Relaxed surfaces of LaPt3Se4 (Pm-3n)

Miller indices refer to the conventional cell with roughly a = 7.0 Å. A slab's termination, or an adsorbate's site, needn't be the most stable one. Unless it was free, the lattice is the bulk crystal's, which may come from another functional.

A (110) slab (6 La, 18 Pt and 24 Se atoms), relaxed in r2SCAN+rVV10 with the first 16 atoms held:
48
Lattice="7.021 0 0 0 9.9292 0 0 0 29.2926" pbc="T T F"
Se 1.755 0 12.785
Se 5.266 0 12.785
Pt 1.755 2.482 12.785
Pt 5.266 2.482 12.785
Se 1.755 4.965 12.785
Se 5.266 4.965 12.785
Pt 0 6.206 14.026
Pt 3.511 8.688 14.026
La 0 0 15.267
Se 1.755 2.482 15.267
Se 5.266 2.482 15.267
La 3.511 4.965 15.267
Se 1.755 7.447 15.267
Se 5.266 7.447 15.267
Pt 3.511 1.241 16.508
Pt 0 3.723 16.508
Se 1.861 5.052 7.774
Se 5.16 5.052 7.774
Se 1.649 9.842 7.774
Se 5.372 9.842 7.774
Pt 1.755 7.447 8.106
Pt 5.266 7.447 8.106
Pt 0 1.021 9.183
Pt 3.511 3.944 9.183
La 3.511 0.033 10.068
La 0 4.932 10.068
Se 1.755 2.482 10.325
Se 5.266 2.482 10.325
Se 1.755 7.447 10.446
Se 5.266 7.447 10.446
Pt 3.511 6.156 11.565
Pt 0 8.737 11.565
Se 1.779 0.01 17.835
Se 5.242 0.01 17.835
Se 1.731 4.954 17.835
Se 5.29 4.954 17.835
Pt 1.755 7.447 17.803
Pt 5.266 7.447 17.803
Pt 0 1.349 18.978
Pt 3.511 3.616 18.978
Pt 3.511 7.166 19.792
Pt 0 7.727 19.792
Se 1.755 2.482 20.339
Se 5.266 2.482 20.339
La 0 5.001 20.298
La 3.511 9.893 20.298
Se 1.755 7.447 21.47
Se 5.266 7.447 21.47

A (110) slab (12 La, 36 Pt and 48 Se atoms), relaxed in r2SCAN+rVV10 with the first 36 atoms held:
96
Lattice="9.9292 0 0 0 14.042 0 0 0 30.5338" pbc="T T F"
Pt 8.688 0 12.785
Pt 6.206 3.511 12.785
Pt 8.688 7.021 12.785
Pt 6.206 10.532 12.785
Se 0 1.755 14.026
Pt 2.482 1.755 14.026
Se 4.965 1.755 14.026
Se 0 5.266 14.026
Pt 2.482 5.266 14.026
Se 4.965 5.266 14.026
Se 0 8.776 14.026
Pt 2.482 8.776 14.026
Se 4.965 8.776 14.026
Se 0 12.287 14.026
Pt 2.482 12.287 14.026
Se 4.965 12.287 14.026
Pt 6.206 0 15.267
Pt 8.688 3.511 15.267
Pt 6.206 7.021 15.267
Pt 8.688 10.532 15.267
La 0 0 16.508
Se 2.482 1.755 16.508
Se 7.447 1.755 16.508
La 4.965 3.511 16.508
Se 2.482 5.266 16.508
Se 7.447 5.266 16.508
La 0 7.021 16.508
Se 2.482 8.776 16.508
Se 7.447 8.776 16.508
La 4.965 10.532 16.508
Se 2.482 12.287 16.508
Se 7.447 12.287 16.508
Pt 3.723 0 17.749
Pt 1.241 3.511 17.749
Pt 3.723 7.021 17.749
Pt 1.241 10.532 17.749
Se 5.062 11.977 8.614
Se 9.832 12.597 8.614
Se 4.673 1.528 8.835
Se 0.292 9.003 8.835
Se 9.475 1.586 9.012
Se 5.061 4.995 9.013
Se 9.833 5.536 9.013
Se 5.419 8.945 9.012
Pt 1.728 11.109 9.017
Pt 3.237 13.464 9.017
Pt 7.447 12.287 9.112
Pt 7.093 1.131 9.262
Pt 7.801 9.4 9.262
Pt 7.447 5.266 9.35
Pt 0.926 0.019 10.286
Pt 3.84 3.333 10.349
Pt 1.125 7.198 10.349
Pt 4.039 10.513 10.286
La 0.019 3.557 11.279
La 4.946 6.974 11.279
La 0.008 10.553 11.435
La 4.957 14.02 11.435
Se 2.482 5.266 11.522
Se 2.404 1.712 11.563
Se 7.449 1.764 11.588
Se 2.561 8.819 11.563
Se 7.445 8.768 11.588
Se 2.482 12.287 11.584
Se 7.447 12.287 11.584
Se 7.447 5.266 11.678
Pt 7.447 5.266 18.902
Se 0.048 1.746 19.034
Se 4.947 1.778 18.984
Se 0.01 5.25 19.016
Se 4.955 5.281 19.016
Se 0.018 8.754 18.984
Se 4.916 8.786 19.034
Se 4.927 12.235 18.959
Se 0.038 12.339 18.959
Pt 7.447 12.287 19.022
Pt 7.455 1.714 19.08
Pt 7.439 8.817 19.08
Pt 1.408 0.001 20.192
Pt 3.633 3.514 20.213
Pt 1.331 7.017 20.213
Pt 3.557 10.531 20.192
Pt 7.175 3.868 21.132
Pt 7.719 6.663 21.132
La 9.904 10.599 21.241
La 4.99 13.975 21.241
La 0.03 3.536 21.403
La 4.935 6.995 21.403
Se 7.447 12.287 21.495
Se 7.518 1.525 21.586
Se 2.527 1.749 21.578
Se 2.482 5.266 21.587
Se 2.437 8.783 21.578
Se 7.376 9.007 21.586
Se 2.482 12.287 21.601
Se 7.447 5.266 23.047
